Relaxed structures: amorphous SiO2/HfO2 with an oxide layer of 75% Zr and 25% V

Each slab has the added oxide between SiO2 below and HfO2 above. Learned potentials melted, quenched and relaxed it. DFT then relaxed only its middle, for up to 12 steps.

A slab (Hf24O113Si24V2Zr6), relaxed in r2SCAN:
169
Lattice="10.5 0 0 0 10.5 0 0 0 29" pbc="T T F"
O 1.223 1.496 5.111
O 0.797 4.043 5.104
O 8.543 4.627 5.08
O 10.306 6.548 5.102
O 5.775 4.204 5.341
O 3.434 2.932 5.396
O 0.224 9.252 5.44
Si 10.056 5 5.585
Si 1.808 2.898 5.72
Si 1.114 0.074 5.893
Si 7.151 4.893 5.904
O 6.842 6.506 5.936
O 2.092 7.518 5.932
O 2.669 10.062 5.946
Si 0.482 7.724 5.984
O 4.549 8.046 6.242
Si 4.738 3.371 6.298
Si 3.081 8.616 6.58
Si 5.918 7.465 6.873
O 5.706 2.26 7.069
O 10.038 4.964 7.216
O 0.391 0.531 7.261
O 8.363 1.619 7.446
O 1.788 3.089 7.358
O 7.397 4.171 7.351
O 6.677 8.809 7.355
O 4.088 4.281 7.495
O 0.072 7.45 7.56
Si 7.131 2.637 7.835
Si 9.507 0.617 8.068
O 2.691 8.867 8.145
Si 2.647 4.184 8.23
O 1.87 5.605 8.22
Si 0.286 5.98 8.24
O 5.611 6.534 8.166
O 8.942 9.605 8.173
Si 7.537 9.067 8.701
O 7.073 2.78 9.448
O 9.805 1.157 9.542
O 6.665 10.226 9.502
O 10.043 6.057 9.635
O 7.42 7.748 9.627
Si 5.984 6.944 9.69
Si 3.354 8.72 9.663
O 2.766 3.699 9.767
O 4.67 7.823 9.998
O 3.97 10.161 10.145
O 2.214 8.048 10.594
Si 5.503 10.423 10.662
O 6.187 5.876 10.855
Si 6.859 2.436 11.008
Si 9.521 0.827 11.073
O 5.559 1.488 11.104
Si 2.132 4.095 11.207
O 0.514 4.247 11.152
Si 10.138 5.615 11.178
O 9.14 9.832 11.524
O 8.162 1.606 11.595
O 2.738 5.553 11.636
O 8.674 5.368 11.73
O 0.362 1.292 11.787
Si 2.06 7.03 11.87
O 6.685 3.686 11.996
O 0.45 6.753 12.006
O 6.014 9.591 11.97
Si 7.094 5.254 12.061
O 2.397 2.864 12.228
Si 1.508 1.641 12.823
Zr 7.715 9.892 12.938
O 2.384 0.354 13.246
O 2.626 7.778 13.178
O 6.9 5.93 13.5
O 8.349 8.372 14.078
O 0.697 2.099 14.205
O 0.757 4.737 14.275
Zr 1.885 9.234 14.316
O 7.498 0.708 14.396
O 10.441 9.95 14.367
O 3.254 3.026 14.71
V 1.714 3.523 15.076
O 0.544 7.747 15.099
Si 9.548 8.578 15.195
Zr 7.225 6.306 15.445
Zr 0.02 0.953 15.935
O 5.685 5.213 15.909
Hf 0.087 5.856 15.926
O 5.488 2.553 15.98
O 8.917 4.752 16.097
O 2.179 10.182 16.121
Hf 6.954 1.25 16.194
O 9.011 7.26 16.159
O 5.196 0.068 16.269
Zr 3.663 1.533 16.314
O 9.184 9.754 16.342
O 1.88 4.759 16.377
O 6.36 7.898 16.395
O 1.558 2.264 16.469
O 8.952 2.03 16.583
Hf 5.406 4.167 17.47
Hf 5.516 9.056 17.642
O 3.688 3.028 17.663
O 0.312 5.712 17.95
O 3.675 8.341 17.947
O 6.926 2.663 17.991
Hf 8.781 3.772 18.01
O 7.206 10.445 18.034
O 0.258 0.409 18.061
O 7.216 5.198 18.072
O 3.83 5.46 18.173
O 0.35 8.375 18.195
O 3.558 0.583 18.31
Zr 2.065 4.186 18.375
Hf 9.14 9.442 18.375
O 0.227 3.246 18.494
Hf 2.044 9.445 18.467
O 5.79 7.815 19.29
O 8.744 7.792 19.407
Hf 7.052 1.349 19.626
Hf 0.243 6.784 19.608
Hf 3.915 6.831 19.576
Hf 0.209 1.621 19.698
O 8.768 2.481 19.694
Hf 7.242 6.389 19.683
V 3.81 1.536 19.817
O 2.291 2.494 19.818
O 5.138 2.549 19.801
O 2.092 7.845 19.825
O 1.8 0.048 20.141
O 5.359 0.128 20.116
O 8.974 0.06 20.059
O 1.876 5.324 20.066
O 9.029 5.312 20.059
O 5.465 5.418 20.173
O 3.692 1.248 21.739
O 7.197 1.248 21.739
O 0.185 1.251 21.744
O 3.701 6.503 21.745
O 7.196 6.501 21.748
O 0.195 6.503 21.753
O 0.193 3.977 21.942
O 3.696 3.974 21.93
O 7.195 3.973 21.939
O 0.19 9.223 21.945
O 3.691 9.223 21.938
O 7.195 9.22 21.941
Hf 1.946 5.093 22.229
Hf 5.446 5.092 22.227
Hf 8.943 5.093 22.235
Hf 1.941 10.34 22.228
Hf 5.444 10.336 22.222
Hf 8.941 10.34 22.229
Hf 0.191 2.505 23.329
Hf 3.694 2.505 23.321
Hf 7.192 2.5 23.326
Hf 0.193 7.756 23.339
Hf 3.694 7.754 23.332
Hf 7.193 7.753 23.335
O 1.941 1.213 23.696
O 5.444 1.209 23.691
O 8.939 1.21 23.702
O 1.952 6.461 23.703
O 5.444 6.458 23.705
O 8.942 6.46 23.71
O 1.946 3.653 23.751
O 5.44 3.651 23.752
O 8.941 3.652 23.759
O 1.943 8.904 23.759
O 5.443 8.902 23.755
O 8.941 8.904 23.763

A slab (Hf24O113Si24V2Zr6), relaxed in r2SCAN:
169
Lattice="10.5 0 0 0 10.5 0 0 0 30" pbc="T T F"
O 4.267 8.167 5.497
O 4.216 2.88 5.625
O 5.078 5.465 5.55
O 3.462 0.288 5.74
O 9.48 2.924 5.937
O 1.594 2.156 6.019
O 6.843 3.628 5.989
O 1.657 8.867 6.136
Si 5.203 6.975 6.176
Si 3.259 9.254 6.247
Si 3.172 1.799 6.296
Si 5.261 3.991 6.25
O 6.788 7.422 6.278
O 10.28 0.239 6.372
O 8.656 5.58 6.459
O 9.494 8.159 6.508
Si 0.085 1.847 6.568
Si 8.335 3.964 6.564
Si 8.275 7.118 6.94
Si 0.212 9.227 6.859
O 4.516 6.729 7.616
O 3.715 9.208 7.817
O 3.427 1.845 7.907
O 4.916 3.97 7.862
O 8.313 3.641 8.144
O 0.013 2.103 8.17
O 0.502 9.185 8.478
O 8.092 7.309 8.56
Si 3.869 7.798 8.615
Si 4.4 2.756 8.836
Si 9.313 2.744 9.038
O 2.362 7.375 9.043
O 5.733 1.923 9.231
Si 1.023 8.049 9.504
O 10.412 6.882 9.619
O 8.34 1.638 9.721
O 3.508 3.272 10.017
Si 8.895 7.337 9.971
O 10.064 3.568 10.207
O 4.188 8.31 10.24
Si 6.85 1.611 10.341
O 9.099 8.801 10.709
O 6.576 0.129 10.934
O 1.529 8.628 10.916
O 8.319 6.324 11.117
Si 3.062 8.453 11.5
O 6.648 2.67 11.563
Si 3.318 3.403 11.598
Si 0.16 3.628 11.709
O 1.74 3.315 11.831
O 4.045 4.802 11.924
O 10.487 5.173 12.19
Si 9.458 9.086 12.302
O 4.138 2.272 12.41
O 3.176 7.119 12.413
Si 9.236 6.139 12.466
Si 6.671 10.195 12.49
O 9.879 2.584 12.668
O 5.785 8.858 12.655
O 2.881 9.635 12.671
O 0.225 9.957 12.818
Si 5.707 2.38 12.877
O 9.72 7.61 12.929
O 8.208 9.901 12.882
Si 4.021 5.918 13.066
O 6.127 0.905 13.427
O 5.541 6.402 13.527
Si 1.607 9.804 13.692
O 8.482 5.527 13.77
O 5.908 3.532 13.956
Si 5.65 7.997 14.025
O 3.49 5.237 14.437
O 1.565 0.752 14.513
Zr 10.318 2.037 14.514
O 1.05 3.541 14.774
O 4.264 8.286 14.763
O 6.919 8.308 14.955
O 1.497 8.827 15
V 9.052 5.116 15.387
O 8.774 0.997 15.518
O 8.909 3.44 15.465
Zr 5.665 4.691 15.553
Hf 2.23 4.616 15.941
O 0.053 5.673 15.959
O 7.722 5.569 16.348
O 3.141 2.201 16.362
O 5.515 6.542 16.423
O 9.211 7.993 16.353
Hf 2.112 0.505 16.532
O 2.3 6.596 16.608
O 6.211 3.011 16.682
O 4.124 4.407 16.727
Zr 3.973 7.812 16.671
Zr 0.591 7.891 16.67
O 0.427 1.99 16.823
Zr 7.262 7.664 16.814
O 3.682 9.887 16.793
Zr 7.947 1.927 16.961
O 0.617 9.88 17.457
Hf 4.42 2.656 17.815
O 5.681 8.607 17.82
O 1.764 3.955 17.966
O 9.092 3.433 18.083
V 0.276 2.963 18.206
O 5.746 1.1 18.396
O 8.377 0.665 18.53
O 3.052 1.04 18.676
O 8.114 8.102 18.718
O 3.194 8.25 18.675
O 0.409 7.689 18.811
Hf 4.49 9.93 18.854
Hf 9.584 9.516 19.04
O 6.997 4.51 19.165
O 4.07 4.145 19.266
O 0.375 1.801 19.423
O 0.233 4.446 19.763
Hf 8.759 4.44 20.048
Hf 2.184 4.454 20.109
Hf 1.895 8.071 20.141
Hf 7.002 1.042 20.25
O 5.895 9.735 20.31
O 0.626 9.76 20.34
Hf 1.903 0.875 20.371
Hf 6.934 7.904 20.37
Hf 5.621 4.497 20.513
O 5.571 6.532 20.495
O 5.718 2.485 20.687
O 2.682 6.255 20.737
O 3.17 9.769 20.716
O 8.426 2.637 20.812
O 8.391 6.281 20.829
O 8.416 9.733 20.769
O 2.696 2.689 20.873
O 1.831 0.977 22.427
O 7.081 0.974 22.428
O 1.831 4.475 22.429
O 7.078 4.476 22.429
O 1.831 7.976 22.427
O 7.081 7.972 22.427
O 4.358 0.977 22.628
O 9.611 0.973 22.627
O 4.359 4.479 22.628
O 9.609 4.471 22.628
O 4.36 7.977 22.626
O 9.609 7.974 22.625
Hf 3.248 2.727 22.912
Hf 8.498 2.722 22.913
Hf 3.247 6.228 22.913
Hf 8.498 6.223 22.912
Hf 3.248 9.725 22.912
Hf 8.499 9.724 22.912
Hf 0.587 0.972 24.015
Hf 5.834 0.975 24.015
Hf 0.584 4.471 24.015
Hf 5.833 4.476 24.016
Hf 0.584 7.972 24.014
Hf 5.836 7.974 24.014
O 1.882 2.724 24.385
O 4.688 2.728 24.44
O 7.129 2.724 24.384
O 9.941 2.721 24.44
O 1.882 6.226 24.386
O 4.691 6.228 24.439
O 7.133 6.227 24.387
O 9.942 6.222 24.437
O 1.882 9.724 24.385
O 4.69 9.725 24.439
O 7.131 9.727 24.384
O 9.941 9.722 24.439

A slab (Hf24O113Si24V2Zr6), relaxed in r2SCAN:
169
Lattice="10.5 0 0 0 10.5 0 0 0 30" pbc="T T F"
O 6.141 0.869 5.48
O 4.824 8.987 5.601
O 6.362 3.542 5.707
O 5.346 5.989 5.658
O 8.602 1.873 5.767
O 3.577 0.885 6.101
Si 7.016 2.098 6.107
Si 4.957 0.007 6.208
O 0.947 1.643 6.241
O 10.083 3.88 6.23
O 1.465 5.712 6.335
O 9.335 6.486 6.291
Si 5.143 7.518 6.268
Si 9.977 2.309 6.576
Si 5.979 4.816 6.637
O 6.708 7.78 6.748
Si 10.425 5.354 6.786
Si 2.174 0.802 6.921
O 1.809 9.721 6.893
O 3.753 7.246 7.131
Si 7.979 6.825 7.167
O 7.331 5.355 7.356
Si 2.366 6.455 7.485
O 6.782 2.084 7.72
O 5.356 10.391 7.806
O 5.014 4.557 7.917
O 1.222 7.476 8.03
O 9.706 1.882 8.122
Si 1.21 9.049 8.24
O 10.347 5.186 8.402
O 2.41 1.189 8.517
O 8.545 7.534 8.486
O 10.334 9.829 8.516
Si 6.513 0.741 8.577
O 2.702 5.34 8.612
O 7.905 10.429 8.595
Si 9.359 0.531 8.957
Si 4.13 4.897 9.233
Si 3.125 0.043 9.678
O 1.95 9.395 9.708
O 4.394 9.46 9.904
O 5.884 1.381 9.955
O 4.131 3.462 9.973
Si 10.246 5.56 9.999
Si 8.28 7.56 10.1
O 4.398 6.069 10.294
O 6.693 7.968 10.322
O 9.699 0.994 10.44
O 8.709 5.994 10.443
O 0.649 6.838 10.363
Si 4.657 2.14 10.734
O 3.397 1.098 10.848
O 9.258 8.581 10.898
O 0.281 4.341 10.959
Si 5.427 8.767 10.977
Si 3.878 6.391 11.828
Zr 0.625 8.216 11.759
O 6.005 9.974 11.902
Si 9.852 0.886 12.035
O 4.604 7.831 12.022
O 4.931 2.594 12.26
Si 0.788 3.684 12.342
O 2.325 6.507 12.273
O 2.402 3.444 12.425
O 8.348 0.53 12.503
O 0.451 10.287 12.513
O 10.388 2.335 12.562
O 4.462 5.156 12.688
Si 3.926 3.658 13.002
Si 7.186 10.066 12.988
O 9.957 7.114 13.053
O 7.681 8.54 13.308
O 0.419 4.463 13.756
O 1.616 8.369 13.773
Zr 1.35 6.38 14.302
V 8.999 7.909 14.312
O 6.507 0.134 14.381
O 4.026 3.499 14.587
O 3.409 10.41 14.591
Hf 1.362 10.166 14.726
O 8.904 1.535 14.801
O 9.769 9.312 14.777
O 1.183 1.613 14.989
V 4.957 10.009 15.139
Zr 10.268 2.883 15.226
O 5.052 8.351 15.274
O 5.752 5.423 15.495
O 10.265 6.949 15.493
O 6.29 2.747 15.639
Si 5.173 3.898 15.689
O 7.988 7.622 15.822
O 2.259 5.822 15.86
Hf 7.568 1.365 16.224
Zr 6.192 7.058 16.526
O 5.268 0.144 16.661
O 1.104 9.686 16.682
O 8.776 2.863 16.857
O 0.632 3.76 16.93
Hf 9.95 8.394 16.958
O 8.663 10.153 17.091
O 4.493 3.91 17.153
Zr 1.696 5.293 17.79
O 0.7 7.14 17.959
O 5.58 8.317 18.079
O 6.487 5.946 18.237
O 3.384 1.094 18.404
O 6.882 1.094 18.395
O 3.438 6.376 18.391
Hf 9.792 3.241 18.533
O 10.428 1.323 18.584
O 8.652 7.926 18.577
Hf 5.13 10.24 18.727
Hf 1.533 0.111 18.756
Zr 4.794 4.895 18.816
O 0.024 5.049 19.122
Hf 8.642 10.181 19.101
O 2.741 3.976 19.183
O 0.06 9.252 19.347
O 3.257 9.275 19.323
O 8.073 3.598 19.417
Hf 10.258 6.999 19.832
Hf 6.921 7.385 19.783
O 6.883 9.387 19.85
Hf 3.393 2.288 20.057
Hf 6.9 2.263 20.118
O 5.19 3.459 20.117
Hf 3.328 7.49 20.064
O 5.076 0.938 20.464
O 1.817 1.056 20.504
O 5.098 6.499 20.464
O 1.638 6.624 20.537
O 8.473 1.02 20.57
O 8.495 6.392 20.572
O 3.344 2.318 22.195
O 6.852 2.315 22.194
O 10.35 2.315 22.197
O 3.344 7.567 22.192
O 6.852 7.565 22.189
O 10.349 7.565 22.192
O 3.352 5.041 22.387
O 6.854 5.039 22.381
O 10.355 5.037 22.387
O 3.352 10.292 22.386
O 6.853 10.29 22.387
O 10.353 10.289 22.386
Hf 1.602 0.909 22.679
Hf 5.103 0.907 22.678
Hf 8.604 0.907 22.679
Hf 1.602 6.158 22.678
Hf 5.104 6.157 22.673
Hf 8.605 6.156 22.674
Hf 3.352 3.575 23.778
Hf 6.854 3.573 23.774
Hf 10.353 3.572 23.781
Hf 3.351 8.824 23.776
Hf 6.853 8.819 23.774
Hf 10.352 8.82 23.776
O 5.101 2.283 24.146
O 8.603 2.28 24.149
O 1.6 7.532 24.147
O 5.102 7.531 24.141
O 8.602 7.528 24.144
O 1.601 2.282 24.151
O 1.605 4.724 24.208
O 5.105 4.723 24.201
O 8.602 4.722 24.203
O 1.603 9.973 24.205
O 5.102 9.971 24.204
O 8.603 9.97 24.206

A slab (Hf24O113Si24V2Zr6), relaxed in r2SCAN:
169
Lattice="10.5 0 0 0 10.5 0 0 0 29" pbc="T T F"
O 1.266 4.502 5.006
O 0.423 7.21 5.115
O 9.204 5.132 5.183
O 2.024 1.841 5.332
O 6.231 4.824 5.371
O 7.524 7.031 5.44
O 1.295 9.807 5.4
O 6.347 9.361 5.521
Si 0.225 5.643 5.571
O 9.134 9.117 5.554
O 3.734 3.728 5.715
Si 2.143 3.384 5.835
Si 7.704 5.474 5.778
Si 0.193 8.676 5.84
O 3.873 10.435 5.923
Si 7.675 8.526 6.002
Si 2.305 0.413 6.065
Si 4.957 4.532 6.4
Si 5.14 9.681 6.596
O 4.251 5.845 7.038
O 0.579 5.734 7.165
O 7.866 5.01 7.326
O 4.654 8.32 7.336
O 1.551 3.405 7.377
O 0.396 8.59 7.431
O 2.048 0.667 7.649
O 5.615 3.677 7.617
O 7.579 8.41 7.627
O 5.914 10.472 7.798
O 7.849 2.363 8.066
Si 7.139 3.821 8.146
Si 4.088 7.032 8.126
Si 1.022 4.642 8.289
O 2.556 7.418 8.476
Si 7.001 9.549 8.621
Si 1.189 8.236 8.779
O 8.319 10.419 8.883
O 10.358 1.462 9.003
Si 1.312 0.707 9.077
Si 8.723 1.436 9.17
O 10.161 4.663 9.221
O 2.16 4.836 9.479
O 4.843 6.717 9.5
O 0.137 7.316 9.574
O 1.297 9.644 9.554
O 7.08 4.215 9.716
O 6.409 8.918 9.942
O 2.299 1.459 10.127
Si 10.031 5.984 10.218
O 8.319 1.625 10.745
O 8.506 6.193 10.67
O 4.353 10.357 10.755
Si 7.363 5.085 11.037
Si 2.062 5.117 11.101
Si 4.768 6.67 11.124
Si 5.62 9.477 11.233
Si 3.079 0.687 11.338
O 0.573 5.695 11.434
O 3.308 6.069 11.519
O 5.986 5.721 11.581
O 5.005 8.103 11.869
Si 8.082 0.758 12.135
O 2.036 3.857 12.133
O 1.979 10.273 12.069
O 6.722 10.336 12.062
O 7.975 4.248 12.252
O 3.727 1.675 12.444
O 9.386 10.402 12.564
O 10.142 3.158 13.245
O 0.747 7.87 13.157
O 7.847 1.866 13.308
Si 8.512 3.328 13.443
Zr 0.616 9.801 13.386
Si 1.134 3.728 13.475
Zr 3.788 1.64 14.37
O 1.989 2.806 14.518
O 1.064 5.011 14.484
O 5.224 0.057 14.676
O 2.143 0.19 14.692
O 5.125 3.098 14.685
O 8.186 4.021 14.879
Zr 0.978 7.06 14.913
O 0.309 9 15.45
O 2.64 7.76 15.682
O 3.422 5.105 16.107
Zr 2.052 9.554 16.338
V 5.652 10.381 16.28
Hf 1.885 3.859 16.375
Hf 4.948 3.947 16.424
O 6.631 1.209 16.534
O 10.314 6.147 16.461
O 6.742 8.966 16.473
O 3.451 2.558 16.557
Zr 9.036 4.516 16.608
O 10.477 3.133 16.657
O 3.873 0.027 16.786
O 7.134 6.285 16.892
V 7.064 7.725 17.679
O 1.54 0.225 18.105
O 8.441 2.992 18.091
O 8.823 8.074 18.056
O 5.363 2.756 18.177
O 4.947 5.241 18.177
O 1.732 5.343 18.197
O 5.197 7.871 18.183
O 1.744 8.037 18.154
O 8.815 0.406 18.34
O 1.805 2.716 18.324
O 8.985 5.435 18.448
O 5.429 0.19 18.507
Hf 3.583 1.528 18.501
Hf 10.432 1.717 18.487
Zr 3.512 6.709 18.502
Hf 0.013 6.772 18.56
Hf 7.047 1.497 18.663
O 7.057 8.29 19.629
Hf 1.713 9.425 19.798
Hf 8.79 9.442 19.779
O 10.395 3.062 19.936
Hf 1.763 4.131 19.872
Hf 5.297 4.172 19.852
Hf 8.56 4.182 19.912
Hf 5.258 9.233 19.855
O 3.577 2.988 20
O 3.467 8.217 19.978
O 10.486 8.287 19.993
O 6.953 2.899 20.147
O 3.404 0.27 20.164
O 0.073 0.356 20.238
O 7.12 0.235 20.339
O 6.958 5.432 20.328
O 0.183 5.606 20.297
O 3.464 5.553 20.253
O 1.771 4.383 21.947
O 8.771 4.378 21.947
O 1.766 9.629 21.947
O 5.275 4.374 21.95
O 5.273 9.625 21.952
O 8.763 9.628 21.95
O 1.772 1.653 22.148
O 1.77 6.905 22.133
O 5.269 6.899 22.14
O 8.767 6.902 22.137
O 5.272 1.649 22.155
O 8.77 1.653 22.151
Hf 0.019 0.538 22.436
Hf 3.52 0.538 22.443
Hf 7.021 0.536 22.444
Hf 0.018 5.788 22.425
Hf 3.517 5.786 22.43
Hf 7.019 5.783 22.43
Hf 1.772 3.124 23.533
Hf 5.273 3.121 23.537
Hf 8.773 3.124 23.535
Hf 1.768 8.369 23.526
Hf 5.27 8.366 23.531
Hf 8.768 8.367 23.529
O 0.021 4.413 23.898
O 3.519 4.412 23.902
O 7.024 4.411 23.905
O 0.015 9.658 23.901
O 3.514 9.657 23.905
O 7.017 9.655 23.91
O 0.023 1.972 23.964
O 3.521 1.972 23.969
O 7.023 1.97 23.971
O 0.019 7.217 23.953
O 3.516 7.217 23.956
O 7.018 7.215 23.957

A slab (Hf24O113Si24V2Zr6), relaxed in r2SCAN:
169
Lattice="10.5 0 0 0 10.5 0 0 0 30" pbc="T T F"
O 4.432 2.27 5.456
O 1.666 3.479 5.573
O 6.175 0.134 5.741
O 9.395 3.806 5.8
O 7.003 2.709 5.874
O 8.606 9.774 6.125
Si 5.783 1.675 6.183
Si 3.135 2.977 6.189
O 7.207 5.324 6.416
O 6.801 7.912 6.398
O 0.163 8.031 6.448
Si 0.353 3.848 6.524
Si 7.929 3.869 6.527
Si 7.053 9.508 6.568
O 0.58 0.2 6.681
O 3.737 4.37 6.754
O 2.503 6.864 6.901
Si 10.016 9.482 6.864
O 0.433 5.36 7.141
O 2.725 1.775 7.194
Si 6.63 6.561 7.303
Si 0.928 6.899 7.354
Si 3.577 5.791 7.5
O 5.041 6.431 7.592
Si 1.262 1.297 7.684
O 0.365 2.667 7.671
O 5.627 1.62 7.818
O 8.175 3.65 8.113
O 6.676 9.743 8.14
O 9.646 9.429 8.433
O 7.392 6.573 8.748
Si 6.426 0.661 8.875
O 2.892 5.455 8.931
O 0.65 7.372 8.909
O 1.536 0.612 9.113
O 7.923 1.244 9.138
Si 8.514 2.722 9.487
Si 10.146 8.456 9.638
O 10.039 2.367 9.958
O 2.034 3.056 10.041
Si 1.022 1.801 10.218
Si 2.762 4.493 10.228
O 5.701 0.413 10.262
Si 7.422 7.108 10.264
O 8.806 7.937 10.378
O 6.051 7.983 10.622
O 4.259 4.125 10.778
O 0.454 9.182 10.834
O 7.908 3.28 10.883
O 7.435 5.907 11.286
O 1.987 5.357 11.357
O 1.052 1.112 11.674
Si 5.783 0.582 11.841
Si 5.4 8.069 12.099
Si 0.608 10.107 12.143
O 4.928 1.887 12.153
Si 4.639 3.482 12.223
O 4.979 9.717 12.383
Zr 7.831 4.464 12.527
O 4.006 7.334 12.486
O 7.222 0.569 12.575
O 5.846 4.247 12.91
O 9.701 10.191 12.974
Zr 2.689 5.914 13.079
O 6.559 7.664 13.131
O 1.81 9.569 13.067
O 3.313 3.735 13.179
O 9.424 5.519 13.245
Si 8.362 0.233 13.697
O 1.143 6.674 13.967
Zr 3.488 9.91 14.069
O 3.742 1.278 14.441
Si 10.108 6.315 14.451
O 8.768 1.498 14.613
O 7.864 3.883 14.605
O 7.802 9.706 14.832
O 9.207 7.593 14.937
O 3.524 5.306 15.018
Zr 6.558 7.953 15.069
O 4.859 8.825 15.053
Zr 3.271 3.046 15.227
O 1.376 3.371 15.376
Si 8.248 2.714 15.581
O 10.306 5.433 15.832
O 2.365 9.721 15.808
O 5.863 6.131 15.959
Si 0.314 4.043 16.403
Zr 9.249 9.027 16.423
V 4.338 5.675 16.475
O 9.555 3.006 16.615
O 7.121 2.289 16.687
O 0.205 0.259 16.86
O 2.958 1.598 16.91
O 7.412 8.152 16.955
V 1.877 0.137 17.075
O 4.089 3.924 17.077
O 3.505 7.003 17.071
O 0.21 8.008 17.109
O 0.865 4.046 17.948
O 2.255 9.532 18.45
O 5.245 1.081 18.645
O 8.821 1.141 18.727
Hf 7.032 2.191 18.658
Hf 3.716 2.442 18.713
O 5.293 8.917 18.745
O 8.836 9.057 18.66
O 5.3 6.399 18.785
O 8.798 6.505 18.859
Hf 7.031 7.776 18.899
O 1.699 1.584 18.984
Hf 10.322 2.551 19.006
O 1.765 6.761 19.021
Hf 10.456 7.736 19.017
Hf 3.604 7.792 19.014
O 8.408 3.602 19.26
O 5.633 3.498 19.353
O 3.26 4.058 19.907
Hf 1.859 0.02 20.313
Hf 5.139 5.144 20.299
Hf 1.715 5.237 20.299
Hf 8.86 5.19 20.34
O 0.207 9.269 20.344
Hf 5.296 10.31 20.275
Hf 8.819 10.351 20.282
O 0.131 3.972 20.441
O 7.093 9.1 20.482
O 3.501 9.21 20.564
O 7.034 1.17 20.675
O 3.623 1.286 20.687
O 7.001 6.14 20.726
O 10.438 1.265 20.771
O 3.56 6.471 20.769
O 10.474 6.481 20.811
O 1.781 0.048 22.419
O 8.789 0.048 22.42
O 5.282 0.052 22.419
O 1.78 5.298 22.42
O 5.279 5.3 22.418
O 8.788 5.299 22.42
O 1.78 2.576 22.615
O 5.277 2.579 22.612
O 8.778 2.576 22.617
O 1.777 7.826 22.619
O 5.277 7.827 22.616
O 8.774 7.825 22.618
Hf 0.029 1.463 22.903
Hf 3.528 1.464 22.903
Hf 7.027 1.466 22.904
Hf 0.026 6.713 22.906
Hf 3.526 6.715 22.905
Hf 7.025 6.715 22.906
Hf 1.78 4.049 24.004
Hf 8.781 4.05 24.004
Hf 5.278 4.05 24.003
Hf 1.778 9.3 24.005
Hf 5.277 9.301 24.004
Hf 8.778 9.299 24.005
O 0.03 0.093 24.377
O 3.527 0.095 24.375
O 7.029 0.095 24.374
O 0.029 2.903 24.427
O 3.53 2.904 24.429
O 7.026 2.905 24.428
O 0.03 5.344 24.379
O 3.528 5.346 24.377
O 7.029 5.344 24.375
O 0.025 8.153 24.429
O 3.528 8.155 24.43
O 7.024 8.153 24.432
